Relaxed structures from a DFT study of Ga on Si's site in Si3N4 (P63/m)

They can include metastable forms and reference structures, such as a clean host or a free molecule. Learned potentials proposed many of the starting structures, and made any amorphous part.

A periodic cell (GaN96Si71, charge -1), relaxed in r2SCAN:
168
Lattice="0 -13.173 0 11.4081 -6.5865 0 -3.8027 6.5865 11.6245" pbc="T T T"
N 8.619 -15.342 0.724
Si 5.386 -14.688 0.723
Si 10.023 -14.324 0.726
N 5.186 -12.969 0.725
N 1.36 -11.213 0.727
N 8.976 -11.201 0.727
Si -0.225 -10.5 0.727
Si 7.368 -10.516 0.726
N -0.007 -8.782 0.729
N 7.476 -8.842 0.726
N 4.758 -8.742 0.73
Si 1.586 -8.118 0.731
Ga 9.211 -8.142 0.727
Si 6.193 -7.758 0.728
N 1.43 -6.395 0.729
N 8.999 -6.277 0.727
N 5.183 -4.609 0.728
Si 3.596 -3.915 0.728
N 1.019 -2.197 0.728
N 3.798 -2.198 0.726
Si 2.406 -1.167 0.728
N 10.384 -17.558 2.194
Si 7.81 -15.839 2.178
N 6.23 -15.126 2.173
N 2.384 -13.387 2.184
N 10 -13.376 2.178
Si 5.17 -12.025 2.182
Si 2.198 -11.662 2.181
Si 9.822 -11.643 2.177
N 3.789 -10.983 2.182
N 6.583 -11.039 2.19
Si 3.995 -9.265 2.183
N 2.407 -8.573 2.191
N 6.178 -6.79 2.18
Si 1.393 -5.444 2.18
Si 8.981 -5.416 2.176
Si 6.015 -5.067 2.182
N 0.018 -4.414 2.181
N 2.793 -4.42 2.181
N 7.593 -4.371 2.205
Si 0.227 -2.692 2.207
N 10.095 -8.607 2.311
N 8.622 -15.338 3.63
Si 5.397 -14.69 3.626
Si 10.025 -14.322 3.631
N 5.191 -12.971 3.637
N 1.369 -11.206 3.638
N 8.977 -11.216 3.635
Si -0.214 -10.493 3.639
Si 7.397 -10.501 3.626
N -0.004 -8.777 3.648
N 4.82 -8.765 3.63
N 7.612 -8.784 3.645
Si 1.586 -8.109 3.641
Si 6.231 -7.745 3.625
N 1.419 -6.385 3.638
N 9.007 -6.375 3.639
N 5.177 -4.615 3.637
Si 3.594 -3.913 3.635
N 3.813 -2.199 3.63
Si 2.431 -1.162 3.641
Si 9.217 -8.108 3.655
N 1.065 -2.213 3.66
Si 5.181 -12.015 5.084
Si 2.21 -11.655 5.088
N 3.8 -10.975 5.084
N 6.586 -10.998 5.084
Si 4.015 -9.26 5.084
N 2.428 -8.559 5.09
N -1.404 -6.791 5.087
N 6.195 -6.793 5.083
Si 1.382 -5.43 5.086
Si 8.984 -5.433 5.087
Si -1.592 -5.066 5.085
Si 6.014 -5.068 5.086
N 0 -4.392 5.091
N 2.788 -4.416 5.089
N 7.604 -4.388 5.094
Si 0.215 -2.673 5.097
Si 7.818 -2.673 5.081
N -1.364 -1.96 5.123
N 6.236 -1.964 5.073
N 2.395 -0.206 5.091
N -1.021 2.178 5.093
N 8.631 -15.351 6.529
N 5.206 -12.963 6.534
N 1.375 -11.205 6.541
N 8.978 -11.206 6.539
Si -0.21 -10.5 6.543
Si 7.394 -10.497 6.535
N 0.003 -8.783 6.544
N 4.824 -8.76 6.537
N 7.608 -8.781 6.543
Si 1.593 -8.105 6.541
Si -1.379 -7.743 6.537
Si 6.228 -7.74 6.536
N 1.408 -6.381 6.538
N 9.01 -6.377 6.547
N 5.178 -4.618 6.539
Si 3.594 -3.912 6.54
N 3.806 -2.195 6.53
Si 5.398 -1.514 6.523
Si 2.424 -1.156 6.546
Si 9.2 -8.102 6.555
N 1.026 -2.18 6.553
Si 5.183 -12.019 7.993
N 3.802 -10.975 7.982
N 6.584 -10.993 7.986
Si 4.016 -9.261 7.99
N 2.432 -8.553 7.991
N -1.406 -6.792 7.989
N 6.199 -6.79 7.988
Si 1.38 -5.43 7.99
Si -1.593 -5.068 7.991
Si 6.014 -5.066 7.993
N -0.002 -4.39 7.992
N 2.784 -4.414 7.991
N 7.604 -4.389 7.993
Si 0.212 -2.674 8.001
Si 7.82 -2.672 7.984
N -1.374 -1.972 8.004
N 6.241 -1.958 7.955
N 2.393 -0.208 7.998
Si -2.423 1.158 7.997
Si 2.212 1.517 7.995
N -1.015 2.171 7.994
Si 7.391 -10.492 9.44
N 0.011 -8.785 9.445
N 4.818 -8.751 9.441
N 7.601 -8.776 9.436
Si 1.594 -8.105 9.442
Si -1.372 -7.749 9.439
Si 6.222 -7.735 9.444
N 1.39 -6.385 9.436
N -2.434 -4.62 9.442
N 5.175 -4.629 9.442
Si 3.594 -3.915 9.449
N 3.809 -2.198 9.432
Si -2.217 -1.521 9.448
Si 5.414 -1.521 9.423
N -2.385 0.202 9.446
N 5.204 0.212 9.441
N 1.374 1.971 9.443
Si -0.209 2.673 9.446
N -2.738 4.375 9.421
N 1.018 -2.181 9.456
Si 2.428 -1.16 9.456
N 6.292 -2.021 10.768
Si 5.178 -12.002 10.903
N 3.791 -10.958 10.872
N 6.581 -10.971 10.885
Si 4.008 -9.253 10.894
N 2.427 -8.54 10.897
N -1.418 -6.801 10.896
N 6.196 -6.789 10.898
Si 1.367 -5.439 10.892
Si -1.604 -5.076 10.898
Si 6.019 -5.057 10.9
N 2.781 -4.453 10.886
N -0.013 -4.397 10.895
N 7.623 -4.414 10.902
Si 0.192 -2.679 10.901
Si 7.832 -2.692 10.874
N -1.395 -1.986 10.897
N 2.375 -0.204 10.901
Si -2.41 1.143 10.903
Si 2.213 1.519 10.898
N -1.009 2.166 10.9
